Relaxed structures from a DFT study of these cases:
- the reaction O-H* + HfCl4 → O-HfCl3* + HCl at a full inhibitor layer of acetic acid (bound by AcOH + OH* → C2H3O2* + H2O; 3.4 per nm²), less one molecule per cell, on amorphous SiO2 with 4.1 OH per nm²
- HfCl4 adsorbed on a full inhibitor layer of acetic acid (bound by AcOH + OH* → C2H3O2* + H2O; 3.4 per nm²), less one molecule per cell, on amorphous SiO2 with 4.1 OH per nm²
- the reaction [C2H3O2]* + HfCl4 → Cl* + [C2H3O2]HfCl3 at a full inhibitor layer of acetic acid (bound by AcOH + OH* → C2H3O2* + H2O; 3.4 per nm²), less one molecule per cell, on amorphous SiO2 with 4.1 OH per nm²
- the reaction [C2H3O2]* + HfCl4 → Cl* + [C2H3O2]HfCl3 at a full inhibitor layer of acetic acid (bound by AcOH + OH* → C2H3O2* + H2O; 3.4 per nm²) on amorphous SiO2 with 4.1 OH per nm²
- the reaction O-H* + HfCl4 → O-HfCl3* + HCl at a full inhibitor layer of acetic acid (bound by AcOH + OH* → C2H3O2* + H2O; 3.4 per nm²) on amorphous SiO2 with 4.1 OH per nm²
- HfCl4 adsorbed on a full inhibitor layer of acetic acid (bound by AcOH + OH* → C2H3O2* + H2O; 3.4 per nm²) on amorphous SiO2 with 4.1 OH per nm²

They can include metastable forms and reference structures, such as a clean host or a free molecule. Learned potentials proposed many of the starting structures, and made any amorphous part.

A slab (C10Cl4H22HfO65Si29), relaxed in r2SCAN+rVV10 with the first 34 atoms held:
131
Lattice="12.0481 0 0 -0.1842 12.0409 0 0 0 27.5" pbc="T T F"
H 6.495 8.504 6
H 1.397 2.37 6.221
H 5.891 4.253 6.189
H 11.44 11.547 6.235
O 0.269 11.591 6.618
O 0.771 2.226 6.933
O 8.161 3.645 7.092
H 10.633 4.226 7.212
Si 6.606 3.958 7.436
Si 6.571 8.685 7.449
Si 0.771 0.764 7.654
O 7.192 10.182 7.743
H 2.94 4.14 7.884
Si 9.444 3.98 8.027
O 5.941 2.668 8.148
O 7.549 7.546 8.092
O 5.076 8.57 8.086
O 2.237 0.405 8.21
O 6.488 5.182 8.481
O 9.145 0.083 8.704
O 11.695 0.874 8.784
O 9.067 5.368 8.81
O 3.884 10.753 8.875
O 9.703 2.679 8.951
Si 7.654 6.183 8.968
Si 7.948 10.878 9
Si 3.326 0.06 9.347
Si 10.2 1.178 9.301
Si 4.285 9.267 9.312
O 8.806 9.659 9.647
O 2.968 8.441 9.835
O 6.863 11.426 10.101
O 5.329 9.28 10.562
O 2.308 11.819 10.685
Si 3.003 4.3 9.333
O 3.002 5.895 9.474
O 4.472 1.164 9.657
Si 5.354 2.518 9.658
O 4.373 3.748 9.989
O 1.795 3.607 10.165
O 7.304 6.465 10.514
Si 2.849 7.027 10.584
O 6.539 2.644 10.769
O 10.334 1.097 10.907
Si 9.21 9.484 11.211
O 1.411 6.798 11.307
O 10.694 10.01 11.472
O 11.732 3.275 11.573
O 4.138 7.035 11.585
Si 1.302 3.313 11.684
O 9.023 7.969 11.728
Si 7.103 11.472 11.714
O 9.043 3.166 11.773
Si 10.457 2.358 11.931
Si 7.685 7.087 11.944
Si 4.979 8.403 11.927
Si 7.596 2.451 11.976
Si 2.005 0.288 12.139
O 7.9 0.87 12.074
O 8.195 10.367 12.09
O 1.969 1.925 12.219
O 0.316 11.811 12.299
O 6.416 7.936 12.526
O 1.698 4.579 12.661
O 5.88 11.232 12.748
Si 1.169 6.122 12.768
Si 11.429 10.611 12.782
O 3.998 9.23 12.901
O 8.036 5.908 12.985
O 2.783 11.601 13.212
O 0.229 9.349 13.327
O 10.741 1.814 13.421
O 11.697 6.113 13.369
O 7.051 2.848 13.455
H 5.802 5.124 13.454
O 1.912 7.182 13.763
O 10.343 11.238 13.842
Si 3.35 10.283 13.965
H 4.419 6.028 14.135
C 5.187 5.276 14.332
Si 10.238 0.684 14.448
Si 1.127 8.493 14.374
Si 5.891 11.352 14.39
Si 8.53 5.658 14.494
O 9.159 4.195 14.644
H 4.662 4.352 14.592
O 6.127 0.856 14.791
O 8.707 1.063 14.797
Si 7.329 1.919 14.772
Si 11.265 6.531 14.894
O 9.665 6.746 14.936
O 2.249 9.52 14.877
O 7.157 10.453 14.944
O 4.527 10.736 14.957
O 0.962 0.248 15.158
O 0.016 7.856 15.388
C 5.935 5.708 15.543
O 7.249 5.921 15.518
H 9.328 3.876 15.571
H 9.378 9.455 15.747
O 10.972 0.76 15.931
O 11.598 5.276 15.915
C 0.227 0.408 16.102
O 7.159 2.808 16.131
C 7.615 10.544 16.232
H 8.128 8.518 16.544
C 8.625 9.491 16.534
C 0.616 4.885 16.623
O 1.681 5.483 16.552
O 5.355 5.9 16.599
H 11.743 3.009 16.87
O 7.221 11.39 16.99
O 9.122 3.273 17.095
C 7.967 2.914 17.217
Cl 3.816 3.356 17.191
C 0.311 3.694 17.45
C 0.615 0.22 17.529
Cl 3.328 7.917 17.453
H 9.076 9.677 17.504
H 1.645 0.542 17.669
H 0.393 11.189 17.744
H 1.22 3.231 17.817
Hf 3.599 5.624 17.998
H 11.987 0.733 18.208
H 11.75 4.02 18.296
H 7.008 1.525 18.453
C 7.292 2.58 18.488
H 6.367 3.154 18.569
H 7.945 2.778 19.331
Cl 5.295 5.607 19.62
Cl 1.934 5.435 19.658

A slab (C10Cl4H22HfO65Si29), relaxed in r2SCAN+rVV10 with the first 34 atoms held:
131
Lattice="12.0481 0 0 -0.1842 12.0409 0 0 0 27.5" pbc="T T F"
H 6.495 8.504 6
H 1.397 2.37 6.221
H 5.891 4.253 6.189
H 11.44 11.547 6.235
O 0.269 11.591 6.618
O 0.771 2.226 6.933
O 8.161 3.645 7.092
H 10.633 4.226 7.212
Si 6.606 3.958 7.436
Si 6.571 8.685 7.449
Si 0.771 0.764 7.654
O 7.192 10.182 7.743
H 2.94 4.14 7.884
Si 9.444 3.98 8.027
O 5.941 2.668 8.148
O 7.549 7.546 8.092
O 5.076 8.57 8.086
O 2.237 0.405 8.21
O 6.488 5.182 8.481
O 9.145 0.083 8.704
O 11.695 0.874 8.784
O 9.067 5.368 8.81
O 3.884 10.753 8.875
O 9.703 2.679 8.951
Si 7.654 6.183 8.968
Si 7.948 10.878 9
Si 3.326 0.06 9.347
Si 10.2 1.178 9.301
Si 4.285 9.267 9.312
O 8.806 9.659 9.647
O 2.968 8.441 9.835
O 6.863 11.426 10.101
O 5.329 9.28 10.562
O 2.308 11.819 10.685
Si 3.003 4.3 9.332
O 3.009 5.895 9.473
O 4.474 1.163 9.659
Si 5.354 2.519 9.657
O 4.372 3.746 9.989
O 1.792 3.598 10.152
O 7.299 6.468 10.514
Si 2.848 7.025 10.586
O 6.543 2.651 10.764
O 10.343 1.104 10.908
Si 9.21 9.481 11.21
O 1.419 6.779 11.314
O 10.699 9.996 11.463
O 11.745 3.284 11.592
O 4.138 7.04 11.589
Si 1.319 3.317 11.681
O 9.013 7.968 11.733
Si 7.109 11.48 11.712
O 9.053 3.171 11.772
Si 10.469 2.363 11.935
Si 7.67 7.093 11.944
Si 4.972 8.41 11.928
Si 7.603 2.461 11.968
Si 2.008 0.291 12.137
O 7.904 0.88 12.067
O 8.201 10.375 12.089
O 1.973 1.923 12.213
O 0.322 11.804 12.306
O 6.41 7.952 12.528
O 1.758 4.571 12.645
Si 1.226 6.109 12.793
Si 11.433 10.598 12.772
O 5.888 11.249 12.753
O 4.003 9.248 12.903
O 7.987 5.915 12.998
O 2.789 11.618 13.218
O 0.229 9.343 13.332
O 10.745 1.806 13.424
O 7.056 2.861 13.45
O 11.765 6.071 13.413
H 5.724 5.214 13.734
O 1.964 7.223 13.73
O 10.338 11.225 13.822
Si 3.353 10.298 13.966
Si 10.232 0.666 14.432
Si 1.151 8.495 14.366
Si 5.893 11.368 14.393
Si 8.597 5.679 14.464
O 9.227 4.214 14.574
H 4.495 6.145 14.644
C 5.223 5.326 14.689
O 6.125 0.873 14.804
O 8.7 1.052 14.774
Si 7.336 1.925 14.759
O 9.7 6.807 14.849
H 4.652 4.427 14.937
Si 11.294 6.527 14.914
O 2.252 9.543 14.882
O 7.161 10.471 14.949
O 4.532 10.749 14.962
O 0.957 0.238 15.21
O 0.071 7.841 15.4
H 9.42 3.885 15.489
O 7.412 5.907 15.608
H 9.42 9.524 15.74
O 1.623 5.061 15.78
C 6.147 5.616 15.813
O 10.935 0.696 15.931
O 11.459 5.314 16.017
C 0.18 0.322 16.127
O 7.211 2.819 16.126
C 7.622 10.555 16.232
C 0.586 4.68 16.273
H 8.188 8.531 16.49
C 8.655 9.518 16.518
H 11.672 2.869 16.732
O 9.223 3.226 17.015
O 5.761 5.645 16.981
Cl 3.544 7.612 17.031
O 7.217 11.384 17.005
C 8.071 2.884 17.177
C 0.391 3.51 17.164
H 1.33 2.986 17.306
H 9.089 9.688 17.498
C 0.479 0.02 17.556
Cl 3.953 3.334 17.633
H 1.369 11.997 17.707
H -0.16 11.097 17.802
H -0.001 3.853 18.123
H 0.029 0.764 18.211
Hf 3.956 5.624 18.237
H 7.125 1.487 18.419
C 7.454 2.528 18.473
H 6.558 3.131 18.628
H 8.164 2.669 19.282
Cl 1.887 5.633 19.348
Cl 5.341 5.934 20.068

A slab (C10H22O65Si29), relaxed in r2SCAN+rVV10 with the first 34 atoms held:
126
Lattice="12.0481 0 0 -0.1842 12.0409 0 0 0 27.5" pbc="T T F"
H 6.495 8.504 6
H 1.397 2.37 6.221
H 5.891 4.253 6.189
H 11.44 11.547 6.235
O 0.269 11.591 6.618
O 0.771 2.226 6.933
O 8.161 3.645 7.092
H 10.633 4.226 7.212
Si 6.606 3.958 7.436
Si 6.571 8.685 7.449
Si 0.771 0.764 7.654
O 7.192 10.182 7.743
H 2.94 4.14 7.884
Si 9.444 3.98 8.027
O 5.941 2.668 8.148
O 7.549 7.546 8.092
O 5.076 8.57 8.086
O 2.237 0.405 8.21
O 6.488 5.182 8.481
O 9.145 0.083 8.704
O 11.695 0.874 8.784
O 9.067 5.368 8.81
O 3.884 10.753 8.875
O 9.703 2.679 8.951
Si 7.654 6.183 8.968
Si 7.948 10.878 9
Si 3.326 0.06 9.347
Si 10.2 1.178 9.301
Si 4.285 9.267 9.312
O 8.806 9.659 9.647
O 2.968 8.441 9.835
O 6.863 11.426 10.101
O 5.329 9.28 10.562
O 2.308 11.819 10.685
Si 3.003 4.295 9.329
O 2.995 5.89 9.476
O 4.473 1.163 9.66
Si 5.353 2.519 9.656
O 4.375 3.749 9.989
O 1.795 3.568 10.131
O 7.306 6.457 10.519
Si 2.841 7.025 10.585
O 6.545 2.644 10.759
O 10.338 1.103 10.908
Si 9.199 9.473 11.216
O 1.408 6.792 11.309
O 10.686 9.994 11.488
O 11.746 3.28 11.573
O 4.133 7.038 11.584
Si 1.319 3.308 11.663
O 9.006 7.961 11.738
Si 7.106 11.483 11.711
O 9.05 3.176 11.767
Si 10.466 2.371 11.925
Si 4.971 8.404 11.922
Si 7.603 2.464 11.964
Si 7.665 7.078 11.96
Si 1.998 0.286 12.135
O 7.906 0.881 12.073
O 8.19 10.372 12.092
O 1.972 1.918 12.214
O 0.306 11.816 12.3
O 6.407 7.957 12.523
O 1.759 4.573 12.604
O 5.876 11.261 12.744
Si 1.219 6.102 12.78
Si 11.421 10.614 12.785
O 4.004 9.243 12.903
O 7.966 5.921 13.037
O 2.758 11.593 13.225
O 10.74 1.829 13.421
O 7.05 2.866 13.441
O 11.752 6.07 13.387
O 0.236 9.376 13.359
O 1.956 7.221 13.714
O 10.336 11.252 13.843
Si 3.351 10.283 13.967
H 5.593 4.826 14.093
Si 10.226 0.7 14.438
H 5.082 6.483 14.359
Si 1.151 8.488 14.358
Si 5.887 11.378 14.382
Si 8.537 5.722 14.533
O 9.175 4.246 14.631
O 6.124 0.879 14.801
O 8.697 1.079 14.792
Si 7.327 1.944 14.757
C 5.189 5.509 14.843
O 9.701 6.826 14.849
Si 11.28 6.519 14.886
O 2.279 9.499 14.905
O 7.159 10.483 14.932
O 4.528 10.755 14.957
O 0.96 0.23 15.233
H 4.216 5.167 15.188
O 0.082 7.818 15.393
H 9.372 3.917 15.537
O 1.56 4.902 15.479
O 7.41 6.011 15.676
H 9.433 9.58 15.723
O 10.945 0.76 15.932
O 11.474 5.32 16.016
C 6.127 5.64 15.997
C 0.173 0.351 16.138
O 7.151 2.834 16.118
C 0.603 4.669 16.176
C 7.602 10.546 16.222
H 8.22 8.53 16.419
C 8.658 9.529 16.489
O 7.162 11.34 17.014
O 9.13 3.21 17.099
C 7.95 2.951 17.205
H 11.689 3.079 17.205
O 5.841 5.496 17.152
H 1.445 3.06 17.273
C 0.55 3.676 17.287
H 9.074 9.677 17.482
C 0.451 0.049 17.573
H 1.337 11.99 17.732
H 11.825 11.145 17.822
H 0.021 0.812 18.221
H 0.488 4.215 18.235
H 6.796 1.748 18.48
C 7.213 2.757 18.477
H 6.383 3.465 18.504
H 7.875 2.904 19.325

A slab (C10H22O65Si29), relaxed in r2SCAN+rVV10 with the first 34 atoms held:
126
Lattice="12.0481 0 0 -0.1842 12.0409 0 0 0 27.5" pbc="T T F"
H 6.495 8.504 6
H 1.397 2.37 6.221
H 5.891 4.253 6.189
H 11.44 11.547 6.235
O 0.269 11.591 6.618
O 0.771 2.226 6.933
O 8.161 3.645 7.092
H 10.633 4.226 7.212
Si 6.606 3.958 7.436
Si 6.571 8.685 7.449
Si 0.771 0.764 7.654
O 7.192 10.182 7.743
H 2.94 4.14 7.884
Si 9.444 3.98 8.027
O 5.941 2.668 8.148
O 7.549 7.546 8.092
O 5.076 8.57 8.086
O 2.237 0.405 8.21
O 6.488 5.182 8.481
O 9.145 0.083 8.704
O 11.695 0.874 8.784
O 9.067 5.368 8.81
O 3.884 10.753 8.875
O 9.703 2.679 8.951
Si 7.654 6.183 8.968
Si 7.948 10.878 9
Si 3.326 0.06 9.347
Si 10.2 1.178 9.301
Si 4.285 9.267 9.312
O 8.806 9.659 9.647
O 2.968 8.441 9.835
O 6.863 11.426 10.101
O 5.329 9.28 10.562
O 2.308 11.819 10.685
Si 3.002 4.295 9.329
O 2.995 5.889 9.477
O 4.473 1.163 9.66
Si 5.353 2.52 9.656
O 4.374 3.748 9.988
O 1.795 3.569 10.132
O 7.306 6.457 10.52
Si 2.842 7.025 10.585
O 6.542 2.646 10.762
O 10.338 1.104 10.908
Si 9.199 9.473 11.215
O 1.409 6.79 11.309
O 10.687 9.99 11.486
O 11.746 3.28 11.573
O 4.134 7.038 11.584
Si 1.319 3.308 11.663
O 9.004 7.963 11.738
Si 7.108 11.484 11.711
O 9.049 3.177 11.764
Si 10.465 2.371 11.924
Si 4.971 8.404 11.922
Si 7.602 2.464 11.965
Si 7.664 7.079 11.96
Si 1.999 0.287 12.135
O 7.906 0.882 12.071
O 8.194 10.375 12.091
O 1.971 1.919 12.214
O 0.308 11.814 12.298
O 6.408 7.958 12.523
O 1.759 4.572 12.606
O 5.879 11.261 12.745
Si 1.221 6.102 12.781
Si 11.424 10.611 12.781
O 4.005 9.243 12.904
O 7.966 5.924 13.038
O 2.759 11.594 13.225
O 10.738 1.829 13.42
O 7.055 2.863 13.445
O 11.754 6.071 13.389
O 0.238 9.374 13.357
O 1.959 7.221 13.715
O 10.343 11.25 13.842
Si 3.352 10.284 13.968
H 5.6 4.844 14.079
Si 10.231 0.697 14.436
H 5.079 6.494 14.369
Si 1.153 8.488 14.358
Si 5.889 11.376 14.384
Si 8.542 5.72 14.531
O 9.185 4.246 14.619
O 6.129 0.876 14.806
O 8.701 1.069 14.793
Si 7.334 1.939 14.759
C 5.194 5.514 14.839
Si 11.283 6.519 14.888
O 9.703 6.825 14.853
O 2.278 9.502 14.905
O 7.161 10.477 14.931
O 4.529 10.756 14.958
O 0.975 0.274 15.222
H 4.225 5.162 15.182
O 0.084 7.819 15.394
H 9.392 3.913 15.521
O 1.567 4.907 15.485
O 7.417 6.001 15.679
H 9.44 9.585 15.717
O 10.952 0.757 15.928
O 11.479 5.32 16.017
C 6.132 5.638 15.995
C 0.188 0.374 16.129
O 7.164 2.828 16.123
C 0.607 4.669 16.177
C 7.603 10.538 16.221
H 8.237 8.528 16.416
C 8.668 9.529 16.485
O 7.157 11.325 17.016
O 9.155 3.2 17.081
O 5.84 5.497 17.148
C 7.974 2.957 17.199
H 11.701 3.054 17.168
H 1.454 3.064 17.278
C 0.549 3.666 17.278
H 9.085 9.681 17.476
C 0.476 0.068 17.562
H 1.549 0.021 17.724
H -0.145 11.133 17.791
H 0.003 0.794 18.22
H 0.453 4.193 18.23
H 6.819 1.793 18.515
C 7.245 2.798 18.482
H 6.421 3.513 18.5
H 7.916 2.96 19.32

A slab (C10H22O65Si29), relaxed in r2SCAN+rVV10 with the first 34 atoms held:
126
Lattice="12.0481 0 0 -0.1842 12.0409 0 0 0 27.5" pbc="T T F"
H 6.495 8.504 6
H 1.397 2.37 6.221
H 5.891 4.253 6.189
H 11.44 11.547 6.235
O 0.269 11.591 6.618
O 0.771 2.226 6.933
O 8.161 3.645 7.092
H 10.633 4.226 7.212
Si 6.606 3.958 7.436
Si 6.571 8.685 7.449
Si 0.771 0.764 7.654
O 7.192 10.182 7.743
H 2.94 4.14 7.884
Si 9.444 3.98 8.027
O 5.941 2.668 8.148
O 7.549 7.546 8.092
O 5.076 8.57 8.086
O 2.237 0.405 8.21
O 6.488 5.182 8.481
O 9.145 0.083 8.704
O 11.695 0.874 8.784
O 9.067 5.368 8.81
O 3.884 10.753 8.875
O 9.703 2.679 8.951
Si 7.654 6.183 8.968
Si 7.948 10.878 9
Si 3.326 0.06 9.347
Si 10.2 1.178 9.301
Si 4.285 9.267 9.312
O 8.806 9.659 9.647
O 2.968 8.441 9.835
O 6.863 11.426 10.101
O 5.329 9.28 10.562
O 2.308 11.819 10.685
Si 3.01 4.294 9.328
O 3.009 5.89 9.457
O 4.472 1.163 9.658
Si 5.359 2.516 9.66
O 4.376 3.743 9.988
O 1.796 3.595 10.15
O 7.299 6.457 10.515
Si 2.855 7.02 10.568
O 6.541 2.632 10.771
O 10.341 1.105 10.908
Si 9.196 9.476 11.216
O 1.407 6.785 11.274
O 10.679 10 11.5
O 11.739 3.279 11.575
O 4.135 7.029 11.575
Si 1.31 3.306 11.67
O 9.007 7.961 11.725
Si 7.107 11.485 11.711
O 9.04 3.18 11.768
Si 10.452 2.371 11.926
Si 4.976 8.391 11.919
Si 7.596 2.457 11.985
Si 7.669 7.074 11.952
Si 1.999 0.284 12.138
O 7.918 0.875 12.07
O 8.182 10.365 12.092
O 1.968 1.919 12.217
O 0.312 11.806 12.311
O 6.41 7.945 12.526
O 1.729 4.573 12.637
Si 1.198 6.115 12.737
O 5.872 11.261 12.738
Si 11.403 10.625 12.802
O 3.997 9.229 12.891
O 8.015 5.921 13.017
O 2.763 11.589 13.226
O 10.712 1.849 13.429
O 11.747 6.077 13.377
O 0.199 9.371 13.389
O 7.06 2.845 13.461
O 1.94 7.202 13.708
O 10.332 11.278 13.857
Si 3.357 10.274 13.956
Si 1.143 8.485 14.356
Si 5.895 11.36 14.378
Si 10.213 0.725 14.464
Si 8.485 5.831 14.552
O 6.122 0.855 14.813
O 8.684 1.093 14.829
Si 7.304 1.953 14.804
O 9.007 4.325 14.809
O 5.538 5.239 14.874
Si 11.289 6.506 14.89
O 9.722 6.853 14.866
O 2.28 9.488 14.892
O 7.183 10.469 14.904
O 4.537 10.725 14.949
H 2.091 4.477 15.139
O 0.99 0.503 15.198
O 0.12 7.778 15.414
C 5.99 6.143 15.526
O 7.321 6.432 15.55
H 9.424 4.154 15.661
H 9.479 9.793 15.816
O 10.945 0.797 15.941
O 11.461 5.257 15.935
H 5.365 8.111 16.036
C 0.219 0.566 16.127
H 4.479 2.513 16.111
C 1.805 4.848 16.127
H 1.921 5.93 16.129
O 7.21 2.836 16.162
C 7.505 10.478 16.234
C 0.395 4.437 16.412
H 4.165 6.835 16.369
C 5.221 7.086 16.389
H 8.381 8.569 16.409
C 8.679 9.612 16.533
H 2.468 4.392 16.857
C 6.247 3.253 17.037
O 0.077 3.45 17.013
O 6.865 11.115 17.031
C 4.995 2.437 17.07
H 5.234 1.383 17.219
H 5.605 7.032 17.408
C 0.564 0.373 17.564
H 9.012 9.782 17.553
H 1.64 0.286 17.68
O 6.467 4.211 17.724
H 4.356 2.802 17.869
H -0.107 11.504 17.922
H 0.174 1.207 18.145

A slab (C10Cl4H22HfO65Si29), relaxed in r2SCAN+rVV10 with the first 34 atoms held:
131
Lattice="12.0481 0 0 -0.1842 12.0409 0 0 0 27.5" pbc="T T F"
H 6.495 8.504 6
H 1.397 2.37 6.221
H 5.891 4.253 6.189
H 11.44 11.547 6.235
O 0.269 11.591 6.618
O 0.771 2.226 6.933
O 8.161 3.645 7.092
H 10.633 4.226 7.212
Si 6.606 3.958 7.436
Si 6.571 8.685 7.449
Si 0.771 0.764 7.654
O 7.192 10.182 7.743
H 2.94 4.14 7.884
Si 9.444 3.98 8.027
O 5.941 2.668 8.148
O 7.549 7.546 8.092
O 5.076 8.57 8.086
O 2.237 0.405 8.21
O 6.488 5.182 8.481
O 9.145 0.083 8.704
O 11.695 0.874 8.784
O 9.067 5.368 8.81
O 3.884 10.753 8.875
O 9.703 2.679 8.951
Si 7.654 6.183 8.968
Si 7.948 10.878 9
Si 3.326 0.06 9.347
Si 10.2 1.178 9.301
Si 4.285 9.267 9.312
O 8.806 9.659 9.647
O 2.968 8.441 9.835
O 6.863 11.426 10.101
O 5.329 9.28 10.562
O 2.308 11.819 10.685
Si 3.015 4.309 9.325
O 3.051 5.906 9.432
O 4.473 1.162 9.658
Si 5.355 2.516 9.657
O 4.37 3.74 9.99
O 1.794 3.658 10.171
O 7.355 6.396 10.553
Si 2.865 7.018 10.554
O 6.532 2.646 10.773
O 10.32 1.084 10.909
O 1.402 6.78 11.22
Si 9.191 9.459 11.216
O 11.724 3.26 11.538
O 10.68 9.996 11.464
O 4.125 7.029 11.582
O 9.047 3.185 11.723
Si 1.288 3.334 11.675
O 8.999 7.951 11.744
Si 7.108 11.477 11.708
Si 10.444 2.361 11.908
Si 4.972 8.394 11.916
Si 7.604 2.476 11.966
Si 7.676 7.036 12.007
Si 1.988 0.312 12.123
O 7.877 0.886 12.091
O 8.202 10.379 12.088
O 1.97 1.95 12.205
O 0.288 11.859 12.268
O 6.405 7.945 12.492
O 1.615 4.606 12.674
Si 1.122 6.164 12.689
Si 11.401 10.654 12.748
O 5.867 11.212 12.715
O 3.98 9.235 12.879
O 7.971 5.983 13.207
O 11.633 6.261 13.235
O 2.745 11.612 13.209
O 0.237 9.421 13.313
O 10.681 1.873 13.427
O 7.151 2.912 13.464
O 1.896 7.216 13.676
O 10.327 11.288 13.806
Si 3.347 10.298 13.932
Si 1.133 8.529 14.31
Si 10.213 0.716 14.447
Si 5.892 11.346 14.351
O 6.095 0.872 14.692
Si 7.307 1.917 14.737
O 8.684 1.075 14.832
Si 8.211 6.301 14.81
Si 11.177 6.677 14.752
O 9.656 7.103 14.799
O 2.27 9.511 14.87
O 7.201 10.519 14.907
O 4.519 10.756 14.926
O 1.024 0.397 15.183
O 5.581 5.73 15.152
O 7.044 7.417 15.246
O 0.075 7.856 15.352
H 3.988 7.89 15.441
C 5.829 6.876 15.47
O 11.509 5.256 15.604
H 2.147 5.82 15.656
H 4.447 3.166 15.759
H 9.43 9.831 15.818
O 10.983 0.767 15.9
O 8.353 5.213 15.948
C 0.246 0.501 16.101
O 7.145 2.797 16.092
C 4.838 7.783 16.114
C 7.49 10.633 16.248
C 0.393 4.868 16.41
H 5.245 8.756 16.364
C 1.656 5.611 16.607
C 8.735 9.926 16.649
H 4.781 1.708 16.692
C 4.815 2.797 16.72
C 6.215 3.259 16.892
O 0.243 3.789 17.036
H 4.485 7.297 17.023
H 8.457 8.921 16.978
O 6.757 11.252 16.976
H 11.261 3.461 17.125
H 1.41 6.569 17.072
H 2.312 5.044 17.26
C 0.572 0.344 17.548
H 4.206 3.185 17.531
H 9.178 10.441 17.498
H 1.647 0.359 17.695
Cl 9.718 2.969 17.657
O 6.543 4.05 17.769
H -0.007 11.423 17.886
Hf 8.446 5.169 18.021
H 0.074 1.112 18.139
Cl 10.481 6.465 18.176
Cl 7.073 7.081 18.386
Cl 8.316 4.468 20.283

A slab (C10Cl3H21HfO65Si29), relaxed in r2SCAN+rVV10 with the first 34 atoms held:
129
Lattice="12.0481 0 0 -0.1842 12.0409 0 0 0 27.5" pbc="T T F"
H 6.495 8.504 6
H 1.397 2.37 6.221
H 5.891 4.253 6.189
H 11.44 11.547 6.235
O 0.269 11.591 6.618
O 0.771 2.226 6.933
O 8.161 3.645 7.092
H 10.633 4.226 7.212
Si 6.606 3.958 7.436
Si 6.571 8.685 7.449
Si 0.771 0.764 7.654
O 7.192 10.182 7.743
H 2.94 4.14 7.884
Si 9.444 3.98 8.027
O 5.941 2.668 8.148
O 7.549 7.546 8.092
O 5.076 8.57 8.086
O 2.237 0.405 8.21
O 6.488 5.182 8.481
O 9.145 0.083 8.704
O 11.695 0.874 8.784
O 9.067 5.368 8.81
O 3.884 10.753 8.875
O 9.703 2.679 8.951
Si 7.654 6.183 8.968
Si 7.948 10.878 9
Si 3.326 0.06 9.347
Si 10.2 1.178 9.301
Si 4.285 9.267 9.312
O 8.806 9.659 9.647
O 2.968 8.441 9.835
O 6.863 11.426 10.101
O 5.329 9.28 10.562
O 2.308 11.819 10.685
Si 3.011 4.304 9.326
O 3.052 5.9 9.425
O 4.477 1.159 9.659
Si 5.354 2.516 9.658
O 4.369 3.738 9.991
O 1.793 3.643 10.169
O 7.331 6.407 10.544
Si 2.87 7.013 10.549
O 6.529 2.648 10.783
O 10.305 1.076 10.909
O 1.414 6.778 11.218
Si 9.198 9.463 11.216
O 11.723 3.238 11.54
O 10.687 9.982 11.482
O 4.139 7.021 11.568
O 9.043 3.172 11.746
Si 1.287 3.322 11.678
O 8.987 7.954 11.737
Si 7.103 11.469 11.707
Si 10.444 2.343 11.92
Si 4.96 8.396 11.913
Si 7.598 2.469 11.977
Si 7.653 7.06 11.985
Si 1.985 0.3 12.128
O 7.857 0.878 12.107
O 8.208 10.383 12.088
O 1.972 1.938 12.209
O 0.285 11.846 12.272
O 6.397 7.968 12.504
O 1.616 4.597 12.663
Si 1.124 6.157 12.683
O 5.86 11.187 12.707
Si 11.415 10.633 12.769
O 3.959 9.225 12.873
O 7.925 5.992 13.18
O 11.63 6.288 13.183
O 2.73 11.592 13.223
O 0.26 9.407 13.326
O 10.678 1.844 13.432
O 7.145 2.891 13.488
O 1.906 7.185 13.687
O 10.343 11.263 13.834
Si 3.324 10.27 13.941
Si 1.129 8.486 14.328
Si 5.883 11.305 14.342
Si 10.236 0.694 14.469
O 6.105 0.827 14.704
Si 7.32 1.866 14.735
Si 11.189 6.6 14.737
O 8.693 1.039 14.843
Si 8.225 6.316 14.75
O 9.662 7.078 14.768
O 2.273 9.469 14.892
O 7.196 10.472 14.888
O 4.515 10.717 14.926
O 5.539 5.83 15.113
O 0.979 0.372 15.215
O 7.107 7.407 15.349
O 0.061 7.808 15.348
H 4.548 3.104 15.376
O 11.419 5.181 15.506
C 5.852 6.923 15.531
H 9.313 9.51 15.74
O 8.325 5.133 15.827
H 3.987 7.873 15.804
O 10.95 0.773 15.946
H 2.108 5.693 15.959
C 0.226 0.558 16.141
O 7.156 2.724 16.129
C 7.492 10.55 16.224
C 0.328 4.568 16.259
C 4.949 7.814 16.311
C 4.749 2.857 16.422
O 0.248 3.387 16.448
H 4.639 1.777 16.527
H 5.354 8.808 16.469
C 8.762 9.871 16.603
C 6.134 3.263 16.757
C 1.43 5.438 16.779
O 6.756 11.131 16.981
H 4.052 3.386 17.063
H 1.036 6.365 17.191
H 9.362 10.574 17.183
H 4.787 7.341 17.282
H 8.524 9.031 17.26
H 1.981 4.889 17.538
C 0.585 0.542 17.586
O 6.381 4.094 17.63
H 1.664 0.499 17.698
Hf 8.375 5.084 17.79
H 0.174 1.425 18.07
Cl 10.285 6.466 18.108
H -0.051 11.705 18.053
Cl 9.212 3.13 18.759
Cl 7.04 6.633 18.964
